Relaxed structures: Fm-3m PbTe(100) on Cmce Ba5Sb4(001)

4 cells of PbTe(100) on 1 of Ba5Sb4(001), with [01-1] along [010]; the film is strained by −1.5% and −3.2% in the plane and +0.3% along its normal. The learned potential PET-MAD placed the film on the substrate, for up to three pairs of terminations. DFT then relaxed up to 6 Å on each side of the interface, with the rest of the substrate held and the rest of the film rigid, and the same atoms of each slab alone.

The interface (25 Ba, 28 Pb, 20 Sb and 28 Te atoms), relaxed in r2SCAN+rVV10:
101
Lattice="9.0642 0 0 -4.5321 8.9062 0 0 0 57.6" pbc="T T F"
Ba 5.839 2.749 7.306
Ba 1.309 6.173 7.298
Sb 3.596 0.01 7.687
Ba 0.122 0.006 8.544
Sb -0.19 3.468 8.562
Sb 4.34 5.451 8.556
Sb 5.645 0.003 9.712
Ba 2.875 2.602 10.143
Ba -1.652 6.309 10.138
Ba 7.499 2.565 11.662
Ba 2.969 6.341 11.66
Sb 1.024 0 12.103
Ba 4.532 0 13.132
Sb 4.532 3.538 13.132
Sb 0 5.368 13.132
Sb 8.041 0 14.162
Ba 1.54 2.603 14.643
Ba -2.992 6.304 14.643
Ba 6.072 2.603 16.175
Ba 1.54 6.304 16.175
Sb 3.509 0 16.656
Ba 0 0 17.685
Sb 0 3.538 17.685
Sb 4.532 5.368 17.685
Sb 5.556 0 18.715
Ba 2.992 2.603 19.196
Ba -1.54 6.304 19.196
Ba 7.524 2.603 20.728
Ba 2.992 6.304 20.728
Sb 1.024 0 21.209
Ba 4.532 0 22.239
Sb 4.532 3.538 22.239
Sb 0 5.368 22.239
Sb 8.041 0 23.268
Ba 1.548 2.526 23.715
Ba -2.983 6.383 23.717
Ba 6.223 2.594 25.197
Ba 1.693 6.318 25.195
Sb 3.426 0.004 25.537
Sb 0.146 3.451 26.809
Sb 4.681 5.468 26.813
Ba -0.003 0.009 27.154
Sb 5.571 0.006 27.469
Ba 3.238 2.598 27.99
Ba -1.294 6.321 27.99
Pb -0.022 2.654 29.887
Pb 4.5 6.303 29.88
Te 2.247 0.021 30.296
Te 7.274 0.045 30.849
Te 2.329 4.418 30.821
Te -2.201 4.553 30.826
Pb 0.466 6.979 30.921
Pb 4.984 2.031 30.952
Pb 2.272 0.032 33.613
Te 4.694 2.211 33.929
Te 0.165 6.777 33.911
Te 0.182 2.31 33.965
Pb -2.08 4.511 34.019
Pb 2.45 4.488 34.018
Te 4.711 6.688 33.969
Pb 7.125 0.055 34.056
Te 2.449 0.042 37.217
Te 6.981 0.042 37.217
Pb 0.183 2.269 37.217
Pb 4.715 2.269 37.217
Te -2.083 4.495 37.217
Te 2.449 4.495 37.217
Pb 0.183 6.722 37.217
Pb 4.715 6.722 37.217
Pb 2.449 0.042 40.48
Pb 6.981 0.042 40.48
Te 0.183 2.269 40.48
Te 4.715 2.269 40.48
Pb -2.083 4.495 40.48
Pb 2.449 4.495 40.48
Te 0.183 6.722 40.48
Te 4.715 6.722 40.48
Te 2.449 0.042 43.743
Te 6.981 0.042 43.743
Pb 0.183 2.269 43.743
Pb 4.715 2.269 43.743
Te -2.083 4.495 43.743
Te 2.449 4.495 43.743
Pb 0.183 6.722 43.743
Pb 4.715 6.722 43.743
Te 0.179 2.266 47.011
Te 4.711 2.266 47.011
Te 0.179 6.719 47.011
Te 4.711 6.719 47.011
Pb 2.447 0.043 47.141
Pb 6.979 0.043 47.141
Pb -2.086 4.496 47.141
Pb 2.447 4.496 47.141
Pb 0.187 2.275 50.103
Pb 4.719 2.275 50.103
Pb 0.187 6.728 50.103
Pb 4.719 6.728 50.103
Te 2.452 0.043 50.297
Te 6.984 0.043 50.297
Te -2.08 4.496 50.297
Te 2.452 4.496 50.297

The strained slab of Fm-3m PbTe(100) alone (28 Pb and 28 Te atoms), relaxed in r2SCAN+rVV10:
56
Lattice="9.0642 0 0 -4.5321 8.9062 0 0 0 33.6" pbc="T T F"
Te 2.468 0.06 6.988
Te 7 0.062 6.988
Te -2.064 4.513 6.988
Te 2.467 4.513 6.988
Pb 0.203 2.291 7.174
Pb 4.733 2.294 7.176
Pb 0.204 6.745 7.175
Pb 4.735 6.746 7.176
Pb 2.471 0.054 10.14
Pb 7.001 0.054 10.139
Pb -2.062 4.508 10.139
Pb 2.47 4.506 10.139
Te 0.202 2.278 10.263
Te 4.734 2.278 10.264
Te 0.204 6.73 10.263
Te 4.735 6.73 10.264
Te 2.469 0.055 13.531
Te 7.001 0.055 13.531
Pb 0.203 2.281 13.531
Pb 4.735 2.281 13.531
Te -2.063 4.508 13.531
Te 2.469 4.508 13.531
Pb 0.203 6.734 13.531
Pb 4.735 6.734 13.531
Pb 2.469 0.055 16.795
Pb 7.001 0.055 16.795
Te 0.203 2.281 16.795
Te 4.735 2.281 16.795
Pb -2.063 4.508 16.795
Pb 2.469 4.508 16.795
Te 0.203 6.734 16.795
Te 4.735 6.734 16.795
Te 2.469 0.055 20.058
Te 7.001 0.055 20.058
Pb 0.203 2.281 20.058
Pb 4.735 2.281 20.058
Te -2.063 4.508 20.058
Te 2.469 4.508 20.058
Pb 0.203 6.734 20.058
Pb 4.735 6.734 20.058
Te 0.199 2.279 23.326
Te 4.731 2.279 23.326
Te 0.199 6.732 23.326
Te 4.731 6.732 23.326
Pb 2.467 0.056 23.456
Pb 6.999 0.056 23.456
Pb -2.065 4.509 23.456
Pb 2.467 4.509 23.456
Pb 0.207 2.287 26.418
Pb 4.739 2.287 26.418
Pb 0.207 6.741 26.418
Pb 4.739 6.741 26.418
Te 2.473 0.056 26.612
Te 7.005 0.056 26.612
Te -2.059 4.509 26.612
Te 2.473 4.509 26.612
